Relaxed structures from a DFT study of SiMe3(NMe2) adsorbed on bare In0.5Ga0.5As(110)

They can include metastable forms and reference structures, such as a clean host or a free molecule. Learned potentials proposed many of the starting structures, and made any amorphous part.

A slab (As30C5Ga15H15In15NSi), relaxed in r2SCAN+rVV10 with the first 24 atoms held:
82
Lattice="10.1604 0 0 -0.0606 14.3474 0 0 0 30" pbc="T T F"
As 9.29 2.441 5
As 2.495 7.223 5.001
As 5.863 12.005 5.002
As 2.868 0.101 5.187
As 6.235 4.884 5.186
As 9.6 9.665 5.185
In 0.324 0.246 5.726
In 3.692 5.027 5.726
In 7.057 9.808 5.729
Ga 7.025 2.679 5.833
Ga 0.23 7.46 5.834
Ga 3.598 12.243 5.835
As 5.894 1.146 7.337
In 0.028 3.471 7.277
As 9.26 5.927 7.338
In 3.393 8.253 7.279
As 2.467 10.711 7.339
In 6.761 13.036 7.279
Ga 3.418 1.101 7.382
Ga 6.785 5.884 7.382
Ga -0.008 10.668 7.379
As 2.648 3.445 7.492
As 6.013 8.226 7.495
As 9.381 13.01 7.493
As 5.929 4.753 9.428
As 9.285 9.577 9.442
As 2.491 14.322 9.428
As 9.476 2.247 9.514
In 6.855 2.294 9.488
Ga 3.447 4.688 9.477
As 2.67 7.05 9.525
In 0.047 7.124 9.464
Ga 6.803 9.483 9.476
As 6.053 11.85 9.55
In 3.425 11.873 9.488
Ga 0.004 14.226 9.535
As 5.88 8.284 11.444
Ga 0.082 3.452 11.532
As 2.543 3.516 11.455
As 6.084 1.019 11.646
As 9.433 5.786 11.568
Ga 3.417 8.231 11.579
As 2.607 10.567 11.617
Ga 6.84 13.024 11.613
As 9.306 13.15 11.617
In 3.451 1.061 11.66
In 6.811 5.842 11.674
In -0.018 10.658 11.713
Ga 7.148 2.636 13.112
Ga 0.324 7.325 13.093
Ga 3.666 12.149 13.103
In 3.663 5.035 13.222
In 7.014 9.771 13.216
In 0.257 0.261 13.581
As 9.49 2.709 13.725
As 2.656 7.369 13.772
As 5.993 12.1 13.762
As 9.477 9.348 13.94
As 2.777 14.233 13.925
As 6.131 4.668 13.959
H 8.723 12.188 14.701
H 7.593 14.316 14.9
H 0.205 11.972 15.326
C 9.39 12.407 15.538
N 9.505 13.871 15.704
C 8.213 0.11 15.829
H 8.284 1.179 16.036
H 1.8 1.764 16.129
H 8.971 11.922 16.429
H 2.346 12.969 16.421
H 7.586 13.971 16.63
H 0.27 2.412 16.727
C 1.065 1.693 16.934
Si 0.365 14.308 17.141
C 1.734 13.062 17.32
H 1.354 12.074 17.586
H 1.558 1.999 17.861
H 2.393 13.39 18.129
H 8.739 0.645 18.687
H 8.937 13.245 18.748
C 9.439 14.211 18.659
H 10.066 14.332 19.547

A slab (As30C5Ga15H15In15NSi), relaxed in r2SCAN+rVV10 with the first 24 atoms held:
82
Lattice="10.1604 0 0 -0.0606 14.3474 0 0 0 30" pbc="T T F"
As 9.29 2.441 5
As 2.495 7.223 5.001
As 5.863 12.005 5.002
As 2.868 0.101 5.187
As 6.235 4.884 5.186
As 9.6 9.665 5.185
In 0.324 0.246 5.726
In 3.692 5.027 5.726
In 7.057 9.808 5.729
Ga 7.025 2.679 5.833
Ga 0.23 7.46 5.834
Ga 3.598 12.243 5.835
As 5.894 1.146 7.337
In 0.028 3.471 7.277
As 9.26 5.927 7.338
In 3.393 8.253 7.279
As 2.467 10.711 7.339
In 6.761 13.036 7.279
Ga 3.418 1.101 7.382
Ga 6.785 5.884 7.382
Ga -0.008 10.668 7.379
As 2.648 3.445 7.492
As 6.013 8.226 7.495
As 9.381 13.01 7.493
As 5.911 4.773 9.43
As 2.509 14.294 9.41
In 6.845 2.321 9.473
As 9.468 2.25 9.518
Ga 3.427 4.715 9.473
In 0.045 7.105 9.473
As 2.664 7.083 9.546
Ga 6.811 9.473 9.489
As 9.306 9.566 9.458
As 6.036 11.831 9.525
Ga 0.035 14.241 9.479
In 3.405 11.824 9.555
As 2.524 3.492 11.42
As 5.854 8.296 11.468
Ga 6.838 13.039 11.54
As 9.304 13.073 11.468
In 3.45 1.043 11.633
As 6.077 1.022 11.607
Ga 0.063 3.435 11.561
As 9.4 5.76 11.578
Ga 3.383 8.279 11.623
In 6.782 5.848 11.689
In 0.085 10.619 11.724
As 2.718 10.663 11.812
Ga 7.125 2.595 13.119
Ga 0.284 7.305 13.098
In 0.307 0.272 13.228
In 3.656 4.962 13.203
In 7.023 9.842 13.164
Ga 3.751 12.146 13.615
As 6.207 12.227 13.742
As 9.466 2.61 13.769
As 2.614 7.27 13.763
As 2.788 0.011 13.945
As 9.435 9.339 13.927
As 6.12 4.636 13.962
H 1.945 9.936 14.623
H 4.306 9.504 14.719
H 1.285 11.49 15.158
C 1.974 10.684 15.413
N 3.354 11.211 15.535
C 4.281 10.058 15.66
H 5.285 10.409 15.9
H 4.851 14.13 16.144
H 1.64 10.203 16.339
H 3.939 9.369 16.437
H 1.623 13.834 16.468
H 5.884 12.848 16.777
C 4.949 13.388 16.937
Si 3.481 12.259 17.038
C 1.887 13.183 17.301
H 1.052 12.508 17.499
H 5.028 13.92 17.89
H 2.015 13.815 18.184
H 2.922 10.33 18.537
H 4.668 10.598 18.496
C 3.698 11.096 18.488
H 3.626 11.686 19.406

A slab (As30C5Ga15H15In15NSi), relaxed in r2SCAN+rVV10 with the first 24 atoms held:
82
Lattice="10.1604 0 0 -0.0606 14.3474 0 0 0 30" pbc="T T F"
As 9.29 2.441 5
As 2.495 7.223 5.001
As 5.863 12.005 5.002
As 2.868 0.101 5.187
As 6.235 4.884 5.186
As 9.6 9.665 5.185
In 0.324 0.246 5.726
In 3.692 5.027 5.726
In 7.057 9.808 5.729
Ga 7.025 2.679 5.833
Ga 0.23 7.46 5.834
Ga 3.598 12.243 5.835
As 5.894 1.146 7.337
In 0.028 3.471 7.277
As 9.26 5.927 7.338
In 3.393 8.253 7.279
As 2.467 10.711 7.339
In 6.761 13.036 7.279
Ga 3.418 1.101 7.382
Ga 6.785 5.884 7.382
Ga -0.008 10.668 7.379
As 2.648 3.445 7.492
As 6.013 8.226 7.495
As 9.381 13.01 7.493
As 5.915 4.778 9.437
As 9.287 9.538 9.419
As 2.503 14.319 9.429
In 6.841 2.322 9.477
As 9.464 2.27 9.525
Ga 3.435 4.697 9.476
In 0.065 7.089 9.482
Ga 6.8 9.444 9.539
As 6.059 11.817 9.521
In 3.441 11.866 9.48
Ga 0.018 14.258 9.477
As 2.694 7.066 9.551
As 2.519 3.495 11.447
As 9.278 13.09 11.459
As 6.074 1 11.602
Ga 0.057 3.449 11.579
As 9.391 5.78 11.603
Ga 3.481 8.242 11.617
As 5.95 8.366 11.625
In 0.045 10.643 11.627
As 2.672 10.585 11.628
Ga 6.816 13.002 11.559
In 3.451 1.052 11.678
In 6.769 5.873 11.693
Ga 7.12 2.57 13.113
Ga 0.293 7.375 13.065
Ga 3.718 12.176 13.127
In 0.307 0.254 13.228
In 3.645 4.996 13.213
In 7.046 9.784 13.6
As 2.599 7.312 13.743
As 9.458 2.593 13.777
As 6.063 12.22 13.752
As 6.11 4.607 13.949
As 9.631 9.477 13.89
As 2.715 14.221 13.964
H 5.24 7.502 14.821
H 7.571 7.104 15.115
H 4.492 9.029 15.308
C 5.205 8.262 15.604
N 6.55 8.842 15.776
C 7.511 7.739 16.003
H 8.033 11.763 16.067
H 8.505 8.135 16.212
H 4.829 11.513 16.2
H 4.843 7.775 16.519
H 7.186 7.112 16.84
H 9.03 10.529 16.844
C 8.111 11.111 16.939
Si 6.608 10.036 17.139
C 5.027 11.015 17.15
H 4.165 10.395 17.405
H 8.21 11.749 17.822
H 5.108 11.797 17.911
C 6.728 9.074 18.738
H 5.954 8.307 18.822
H 7.697 8.59 18.866
H 6.59 9.764 19.575
